Relaxed surfaces of InGaS3 (Cmc21)

Miller indices refer to the conventional cell with roughly a = 3.8 Å, b = 19.8 Å, c = 6.2 Å. A slab's termination, or an adsorbate's site, needn't be the most stable one. Unless it was free, the lattice is the bulk crystal's, which may come from another functional.

A (010) slab (2 Ga, 2 In and 6 S atoms), relaxed in r2SCAN:
10
Lattice="3.7674 0 0 0 6.1635 0 0 0 21.4505" pbc="T T F"
S 0 4.902 7.15
S 1.884 1.879 7.884
Ga 1.884 5.822 8.116
In 0 3.083 9.109
S 1.884 4.681 10.149
S 0 1.6 11.301
In 1.884 0.001 12.341
Ga 0 2.74 13.334
S 0 4.961 13.567
S 1.884 1.82 14.301

A (010) slab with H added as an adsorbate (4 Ga, 1 H, 4 In and 12 S atoms), relaxed in r2SCAN with the first 10 atoms held:
21
Lattice="3.7674 6.1635 0 -3.7674 6.1635 0 0 0 21.4505" pbc="T T F"
S 0 4.902 5.9
S 0 11.065 5.9
S -1.884 8.043 6.634
S 1.884 8.043 6.634
Ga -1.884 5.822 6.866
Ga 1.884 5.822 6.866
In 0 3.083 7.859
In 0 9.246 7.859
S -1.884 4.681 8.899
S 1.884 4.681 8.899
S -0.027 1.672 10.134
S 0.032 7.835 10.133
In -1.882 6.105 11.004
In 1.886 6.15 11.1
Ga -0.077 2.783 12.136
Ga 0.082 8.945 12.135
S 0.01 4.983 12.401
S -0.008 11.145 12.402
S 1.886 7.983 13.158
S -1.881 8.16 13.318
H 1.889 3.09 14.119

A (010) slab with H added as an adsorbate (4 Ga, 1 H, 4 In and 12 S atoms), relaxed in r2SCAN with the first 10 atoms held:
21
Lattice="3.7674 6.1635 0 -3.7674 6.1635 0 0 0 21.4505" pbc="T T F"
S 0 4.902 5.9
S 0 11.065 5.9
S -1.884 8.043 6.634
S 1.884 8.043 6.634
Ga -1.884 5.822 6.866
Ga 1.884 5.822 6.866
In 0 3.083 7.859
In 0 9.246 7.859
S -1.884 4.681 8.899
S 1.884 4.681 8.899
S 0.029 1.657 10.12
S 0.012 7.864 10.142
In 1.892 6.262 11.006
In -1.794 6.161 11.159
Ga 0.062 2.756 12.175
Ga -0.006 8.838 12.261
S 0.158 4.972 12.45
S -0.162 11.098 12.575
S 1.934 7.986 13.132
S -1.882 7.968 13.232
H 2.452 4.76 13.328

A (010) slab with H added as an adsorbate (4 Ga, 1 H, 4 In and 12 S atoms), relaxed in r2SCAN with the first 10 atoms held:
21
Lattice="3.7674 6.1635 0 -3.7674 6.1635 0 0 0 21.4505" pbc="T T F"
S 0 4.902 5.9
S 0 11.065 5.9
S -1.884 8.043 6.634
S 1.884 8.043 6.634
Ga -1.884 5.822 6.866
Ga 1.884 5.822 6.866
In 0 3.083 7.859
In 0 9.246 7.859
S -1.884 4.681 8.899
S 1.884 4.681 8.899
S -0.002 7.765 10.101
S -0.006 1.734 10.184
In -1.961 6.215 11
In 1.954 6.21 11.005
S -0.005 4.724 12.141
Ga -0.001 8.86 12.158
S -0.002 11.084 12.338
Ga -0.002 2.439 12.416
S -1.781 7.845 13.235
S 1.777 7.843 13.236
H 0.001 5.194 13.402

A (010) slab with H added as an adsorbate (4 Ga, 1 H, 4 In and 12 S atoms), relaxed in r2SCAN with the first 10 atoms held:
21
Lattice="3.7674 6.1635 0 -3.7674 6.1635 0 0 0 21.4505" pbc="T T F"
S 0 4.902 5.9
S 0 11.065 5.9
S -1.884 8.043 6.634
S 1.884 8.043 6.634
Ga -1.884 5.822 6.866
Ga 1.884 5.822 6.866
In 0 3.083 7.859
In 0 9.246 7.859
S -1.884 4.681 8.899
S 1.884 4.681 8.899
S -0.056 1.719 10.185
S 0.021 7.875 10.183
In -1.892 6.155 10.952
In 1.875 6.147 11.11
Ga -0.125 2.805 12.206
Ga 0.103 8.963 12.204
S -0.025 5.013 12.413
S 0.018 11.176 12.405
S 1.873 7.965 13.231
S -1.891 8.434 13.49
H -1.896 7.091 13.639

A (010) slab (4 Ga, 4 In and 12 S atoms), relaxed in HSE06+D4 with the first 10 atoms held:
20
Lattice="3.7674 6.1635 0 -3.7674 6.1635 0 0 0 21.4505" pbc="T T F"
S 0 4.902 5.9
S 0 11.065 5.9
S -1.884 8.043 6.634
S 1.884 8.043 6.634
Ga -1.884 5.822 6.866
Ga 1.884 5.822 6.866
In 0 3.083 7.859
In 0 9.246 7.859
S -1.884 4.681 8.899
S 1.884 4.681 8.899
S 0 1.595 9.991
S 0 7.758 9.991
In -1.884 6.178 11.033
In 1.884 6.178 11.033
Ga 0 2.758 12
Ga 0 8.922 12
S 0 4.976 12.225
S 0 11.139 12.225
S -1.884 8 12.961
S 1.884 8 12.961

A (010) slab with H added as an adsorbate (4 Ga, 1 H, 4 In and 12 S atoms, net moment 1 μB), relaxed in HSE06+D4 with the first 10 atoms held:
21
Lattice="3.7674 6.1635 0 -3.7674 6.1635 0 0 0 21.4505" pbc="T T F"
S 0 4.902 5.9
S 0 11.065 5.9
S -1.884 8.043 6.634
S 1.884 8.043 6.634
Ga -1.884 5.822 6.866
Ga 1.884 5.822 6.866
In 0 3.083 7.859
In 0 9.246 7.859
S -1.884 4.681 8.899
S 1.884 4.681 8.899
S -0.016 1.654 10.033
S 0.015 7.817 10.032
In -1.882 6.069 11.018
In 1.884 6.173 11.022
Ga -0.051 2.777 12.009
Ga 0.058 8.942 12.004
S 0.048 4.964 12.32
S -0.047 11.127 12.317
S 1.885 7.989 13.015
S -1.882 8.186 13.218
H 1.887 3.122 14.021

A (010) slab with H added as an adsorbate (4 Ga, 1 H, 4 In and 12 S atoms), relaxed in HSE06+D4 with the first 10 atoms held:
21
Lattice="3.7674 6.1635 0 -3.7674 6.1635 0 0 0 21.4505" pbc="T T F"
S 0 4.902 5.9
S 0 11.065 5.9
S -1.884 8.043 6.634
S 1.884 8.043 6.634
Ga -1.884 5.822 6.866
Ga 1.884 5.822 6.866
In 0 3.083 7.859
In 0 9.246 7.859
S -1.884 4.681 8.899
S 1.884 4.681 8.899
S -0.04 1.664 10.079
S 0.028 7.827 10.079
In -1.89 6.127 10.959
In 1.877 6.169 11.041
Ga -0.086 2.8 12.061
Ga 0.074 8.963 12.061
S 0.012 5.001 12.309
S -0.025 11.164 12.307
S 1.878 7.999 13.079
S -1.89 8.204 13.244
H 1.878 3.142 14.031

A (010) slab with CO added as an adsorbate (1 C, 4 Ga, 4 In, 1 O and 12 S atoms), relaxed in r2SCAN with the first 10 atoms held:
22
Lattice="3.7674 6.1635 0 -3.7674 6.1635 0 0 0 21.4505" pbc="T T F"
S 0 4.902 5.9
S 0 11.065 5.9
S -1.884 8.043 6.634
S 1.884 8.043 6.634
Ga -1.884 5.822 6.866
Ga 1.884 5.822 6.866
In 0 3.083 7.859
In 0 9.246 7.859
S -1.884 4.681 8.899
S 1.884 4.681 8.899
S -0.002 1.6 10.05
S -0.002 7.763 10.051
In -1.886 6.165 11.09
In 1.881 6.165 11.089
Ga -0.002 2.741 12.083
Ga -0.002 8.904 12.085
S -0.002 4.962 12.315
S -0.002 11.126 12.315
S -1.886 7.985 13.051
S 1.882 7.984 13.051
O -1.67 7.917 17.661
C -2.364 7.799 18.54

A (010) slab (2 Ga, 2 In and 6 S atoms), relaxed in RPBE:
10
Lattice="3.7674 0 0 0 6.1635 0 0 0 21.5364" pbc="T T F"
S 0 4.875 7.028
S 1.884 1.894 7.822
Ga 1.884 5.807 8.025
In 0 3.085 9.107
S 1.884 4.706 10.127
S 0 1.624 11.41
In 1.884 0.003 12.429
Ga 0 2.726 13.511
S 0 4.976 13.715
S 1.884 1.793 14.508

A (010) slab with H added as an adsorbate (4 Ga, 1 H, 4 In and 12 S atoms), relaxed in RPBE with the first 10 atoms held:
21
Lattice="3.7674 6.1635 0 -3.7674 6.1635 0 0 0 21.5364" pbc="T T F"
S 0 4.875 5.778
S 0 11.038 5.778
S -1.884 8.058 6.572
S 1.884 8.058 6.572
Ga -1.884 5.807 6.775
Ga 1.884 5.807 6.775
In 0 3.085 7.857
In 0 9.248 7.857
S -1.884 4.706 8.877
S 1.884 4.706 8.877
S -0.028 1.72 10.295
S 0.042 7.884 10.295
In -1.878 6.096 11.06
In 1.891 6.144 11.211
Ga -0.088 2.78 12.371
Ga 0.094 8.941 12.371
S 0 5.016 12.581
S 0.011 11.177 12.581
S 1.888 7.963 13.435
S -1.881 8.181 13.635
H 1.894 3.159 14.375

A (010) slab with H added as an adsorbate (4 Ga, 1 H, 4 In and 12 S atoms), relaxed in RPBE with the first 10 atoms held:
21
Lattice="3.7674 6.1635 0 -3.7674 6.1635 0 0 0 21.5364" pbc="T T F"
S 0 4.875 5.778
S 0 11.038 5.778
S -1.884 8.058 6.572
S 1.884 8.058 6.572
Ga -1.884 5.807 6.775
Ga 1.884 5.807 6.775
In 0 3.085 7.857
In 0 9.248 7.857
S -1.884 4.706 8.877
S 1.884 4.706 8.877
S 0.03 1.676 10.25
S 0.055 7.907 10.28
In 1.913 6.237 11.129
In -1.77 6.175 11.23
Ga 0.077 2.725 12.383
Ga 0.015 8.804 12.484
S 0.171 4.971 12.626
S -0.131 11.09 12.793
S 1.959 7.937 13.38
H 2.451 4.788 13.509
S -1.869 7.904 13.458

A (010) slab with H added as an adsorbate (4 Ga, 1 H, 4 In and 12 S atoms), relaxed in RPBE with the first 10 atoms held:
21
Lattice="3.7674 6.1635 0 -3.7674 6.1635 0 0 0 21.5364" pbc="T T F"
S 0 4.875 5.778
S 0 11.038 5.778
S -1.884 8.058 6.572
S 1.884 8.058 6.572
Ga -1.884 5.807 6.775
Ga 1.884 5.807 6.775
In 0 3.085 7.857
In 0 9.248 7.857
S -1.884 4.706 8.877
S 1.884 4.706 8.877
S -0.008 1.789 10.339
S -0.001 7.793 10.253
In -1.966 6.207 11.097
In 1.959 6.2 11.102
S -0.006 4.727 12.35
Ga -0.003 8.844 12.385
S -0.001 11.103 12.516
Ga -0.003 2.413 12.643
S -1.782 7.825 13.5
S 1.775 7.821 13.498
H 0.007 5.219 13.612

A (010) slab with H added as an adsorbate (4 Ga, 1 H, 4 In and 12 S atoms), relaxed in RPBE with the first 10 atoms held:
21
Lattice="3.7674 6.1635 0 -3.7674 6.1635 0 0 0 21.5364" pbc="T T F"
S 0 4.875 5.778
S 0 11.038 5.778
S -1.884 8.058 6.572
S 1.884 8.058 6.572
Ga -1.884 5.807 6.775
Ga 1.884 5.807 6.775
In 0 3.085 7.857
In 0 9.248 7.857
S -1.884 4.706 8.877
S 1.884 4.706 8.877
S 0.007 7.926 10.346
S -0.054 1.769 10.351
In -1.905 6.127 11.029
In 1.864 6.16 11.241
Ga -0.131 2.812 12.443
Ga 0.102 8.976 12.438
S -0.054 5.056 12.616
S 0.019 11.221 12.617
S 1.868 7.969 13.51
S -1.899 8.47 13.787
H -1.895 7.111 13.85

A (010) slab (4 Ga, 4 In and 12 S atoms), relaxed in RPBE with the first 10 atoms held:
20
Lattice="3.7674 6.1635 0 -3.7674 6.1635 0 0 0 21.5364" pbc="T T F"
S 0 4.875 5.778
S 0 11.038 5.778
S -1.884 8.058 6.572
S 1.884 8.058 6.572
Ga -1.884 5.807 6.775
Ga 1.884 5.807 6.775
In 0 3.085 7.857
In 0 9.248 7.857
S -1.884 4.706 8.877
S 1.884 4.706 8.877
S 0.001 1.628 10.163
S -0.001 7.791 10.163
In -1.884 6.169 11.179
In 1.884 6.172 11.174
Ga 0 2.731 12.269
Ga 0 8.894 12.268
S 0.001 4.981 12.464
S -0.001 11.145 12.464
S -1.884 7.958 13.263
S 1.884 7.957 13.261

A (010) slab (2 Ga, 2 In and 6 S atoms), relaxed in r2SCAN+rVV10:
10
Lattice="3.7635 0 0 0 6.1574 0 0 0 21.4718" pbc="T T F"
S 0 4.9 7.182
S 1.882 1.879 7.898
Ga 1.882 5.819 8.151
In 0 3.078 9.125
S 1.882 4.67 10.177
S 0 1.591 11.295
In 1.882 0 12.347
Ga 0 2.741 13.321
S 0 4.958 13.574
S 1.882 1.821 14.29

A (010) slab with H added as an adsorbate (4 Ga, 1 H, 4 In and 12 S atoms), relaxed in r2SCAN+rVV10 with the first 10 atoms held:
21
Lattice="3.7635 6.1574 0 -3.7635 6.1574 0 0 0 21.4718" pbc="T T F"
S 0 4.9 5.932
S 0 11.057 5.932
S -1.882 8.036 6.648
S 1.882 8.036 6.648
Ga -1.882 5.819 6.901
Ga 1.882 5.819 6.901
In 0 3.078 7.875
In 0 9.236 7.875
S -1.882 4.67 8.927
S 1.882 4.67 8.927
S -0.023 1.66 10.122
S 0.031 7.817 10.122
In -1.879 6.1 11.019
In 1.885 6.144 11.104
Ga -0.074 2.782 12.115
Ga 0.081 8.938 12.114
S 0.014 4.978 12.406
S -0.009 11.134 12.407
S 1.885 7.976 13.138
S -1.878 8.148 13.293
H 1.887 3.087 14.095

A (010) slab with H added as an adsorbate (4 Ga, 1 H, 4 In and 12 S atoms), relaxed in r2SCAN+rVV10 with the first 10 atoms held:
21
Lattice="3.7635 6.1574 0 -3.7635 6.1574 0 0 0 21.4718" pbc="T T F"
S 0 4.9 5.932
S 0 11.057 5.932
S -1.882 8.036 6.648
S 1.882 8.036 6.648
Ga -1.882 5.819 6.901
Ga 1.882 5.819 6.901
In 0 3.078 7.875
In 0 9.236 7.875
S -1.882 4.67 8.927
S 1.882 4.67 8.927
S 0.043 1.65 10.109
S 0.015 7.84 10.129
In 1.902 6.257 11.006
In -1.788 6.148 11.169
Ga 0.073 2.764 12.153
Ga 0.002 8.837 12.234
S 0.166 4.976 12.462
S -0.16 11.09 12.57
S 1.941 7.985 13.111
S -1.872 7.97 13.214
H 2.43 4.752 13.3

A (010) slab with H added as an adsorbate (4 Ga, 1 H, 4 In and 12 S atoms), relaxed in r2SCAN+rVV10 with the first 10 atoms held:
21
Lattice="3.7635 6.1574 0 -3.7635 6.1574 0 0 0 21.4718" pbc="T T F"
S 0 4.9 5.932
S 0 11.057 5.932
S -1.882 8.036 6.648
S 1.882 8.036 6.648
Ga -1.882 5.819 6.901
Ga 1.882 5.819 6.901
In 0 3.078 7.875
In 0 9.236 7.875
S -1.882 4.67 8.927
S 1.882 4.67 8.927
S -0.044 1.703 10.173
S 0.028 7.861 10.174
In -1.887 6.145 10.966
In 1.877 6.14 11.111
Ga -0.115 2.798 12.187
Ga 0.104 8.954 12.186
S -0.022 5.004 12.415
S 0.013 11.159 12.415
S 1.876 7.955 13.213
S -1.887 8.413 13.474
H -1.886 7.067 13.625

A (010) slab with CO added as an adsorbate (1 C, 4 Ga, 4 In, 1 O and 12 S atoms), relaxed in r2SCAN+rVV10 with the first 10 atoms held:
22
Lattice="3.7635 6.1574 0 -3.7635 6.1574 0 0 0 21.4718" pbc="T T F"
S 0 4.9 5.932
S 0 11.057 5.932
S -1.882 8.036 6.648
S 1.882 8.036 6.648
Ga -1.882 5.819 6.901
Ga 1.882 5.819 6.901
In 0 3.078 7.875
In 0 9.236 7.875
S -1.882 4.67 8.927
S 1.882 4.67 8.927
S 0.003 1.594 10.047
S 0 7.753 10.05
In -1.881 6.16 11.095
In 1.885 6.158 11.093
Ga -0.003 2.737 12.077
Ga 0.005 8.897 12.081
S 0.002 4.955 12.317
S 0.002 11.116 12.322
S -1.881 7.979 13.046
S 1.883 7.964 13.042
C -1.684 4.857 15.431
O -1.341 5.786 15.97
